Relaxed structures from a DFT study of the aqueous cleavage of the Si-Si bond of SiH2(OH)-SiH2OH (a cluster model of silicon) by HF; 3 further explicit waters

They can include metastable forms and fragments. Learned potentials proposed many of the starting structures.

The reactants' complex (1 F, 13 H, 5 O and 2 Si atoms, singlet), relaxed in B3LYP-D4 in a continuum of water:
21
pbc="F F F"
O -1.473 0.284 -1.139
Si -1.917 -1.179 -0.468
Si -0.249 -2.038 0.963
O 0.076 -1.042 2.252
F 1.178 1.275 1.589
O 2.521 0.682 -0.254
O -1.056 2.294 0.541
O 0.993 0.376 -2.288
H -1.372 1.057 -0.507
H -2.133 -2.102 -1.612
H -3.206 -1.027 0.264
H 0.993 -2.294 0.176
H -0.702 -3.328 1.547
H 0.477 -0.16 2.055
H 1.919 0.561 -1.079
H 0.062 0.366 -1.947
H 2.936 -0.179 -0.077
H -1.726 2.374 1.236
H -0.238 1.984 1
H 1.877 0.968 0.646
H 1.04 1.129 -2.898

The products' complex (1 F, 13 H, 5 O and 2 Si atoms, singlet), relaxed in B3LYP-D4 in a continuum of water:
21
pbc="F F F"
O 0.079 1.554 0.057
Si 0.977 2.907 0.161
Si 2.684 -1.282 0.298
O 1.19 -0.789 -0.222
F 1.56 3.062 1.673
O -0.603 -2.485 -1.082
O -2.586 1.064 0.588
O -2.942 -1.567 -0.075
H 0.513 0.653 -0.049
H 0.096 4.065 -0.062
H 2.163 2.855 -0.716
H 3.362 -0.064 0.798
H 3.465 -1.876 -0.815
H 0.516 -1.454 -0.571
H -3.689 -1.601 -0.691
H 2.566 -2.282 1.389
H -1.638 1.281 0.434
H -0.661 -2.48 -2.049
H -2.724 1.205 1.537
H -2.842 -0.609 0.16
H -1.487 -2.158 -0.763

An intermediate (1 F, 13 H, 5 O and 2 Si atoms, singlet), relaxed in B3LYP-D4 in a continuum of water:
21
pbc="F F F"
O 1.32 -0.83 -0.537
Si 1.978 1.18 -0.24
Si -0.229 1.934 0.081
O -1.449 0.828 -0.215
F 2.621 2.753 0.006
O -2.053 -0.85 1.876
O -0.846 -0.882 -2.268
O 0.428 -1.978 1.713
H 0.987 -1.271 0.297
H 2.494 1.002 -1.616
H 2.719 0.533 0.866
H -0.438 3.14 -0.772
H -0.429 2.356 1.493
H -1.341 0.239 -0.999
H -2.774 -1.449 1.63
H -0.483 -1.609 1.846
H -1.942 -0.244 1.105
H -0.75 -0.528 -3.166
H -1.369 -1.695 -2.364
H 0.617 -0.955 -1.215
H 0.94 -1.674 2.478

An intermediate (1 F, 13 H, 5 O and 2 Si atoms, singlet), relaxed in B3LYP-D4 in a continuum of water:
21
pbc="F F F"
O 2.148 0.119 1.024
Si 1.124 -1.246 1.205
Si -1.2 -1.039 1.358
O -2.178 -1.199 -0.017
F 1.094 -1.292 -0.651
O -2.121 0.756 -1.903
O 1.625 2.252 -0.543
O 0.419 0.649 -2.109
H 2.454 0.446 1.883
H 1.724 -2.609 1.154
H 1.145 -1.14 2.761
H -1.57 0.313 1.862
H -1.676 -2.022 2.379
H -2.073 -2.013 -0.534
H -2.447 1.593 -1.536
H -0.608 0.748 -2.048
H -2.253 0.081 -1.189
H 1.045 2.862 -0.062
H 1.839 1.522 0.1
H 0.663 -0.186 -1.584
H 0.847 1.405 -1.551

An intermediate (1 F, 13 H, 5 O and 2 Si atoms, singlet), relaxed in B3LYP-D4 in a continuum of water:
21
pbc="F F F"
O -0.156 0.88 -2.251
Si 0.997 1.264 -3.335
Si 0.486 1.333 0.858
O 0.252 -0.305 1.648
F 2.12 0.084 -3.384
O 0.365 -0.525 4.243
O -1.492 -1.537 -2.021
O -1.522 -1.862 0.662
H 0.036 1.074 -1.25
H 0.396 1.309 -4.679
H 1.729 2.489 -2.959
H 1.866 1.57 1.436
H -0.285 2.16 1.872
H 0.293 -0.394 2.655
H 1.283 -0.593 4.552
H -0.473 -0.924 1.269
H 0.014 0.266 4.683
H -1.008 -0.692 -2.176
H -0.953 -2.218 -2.452
H -2.415 -1.619 0.956
H -1.532 -1.76 -0.329
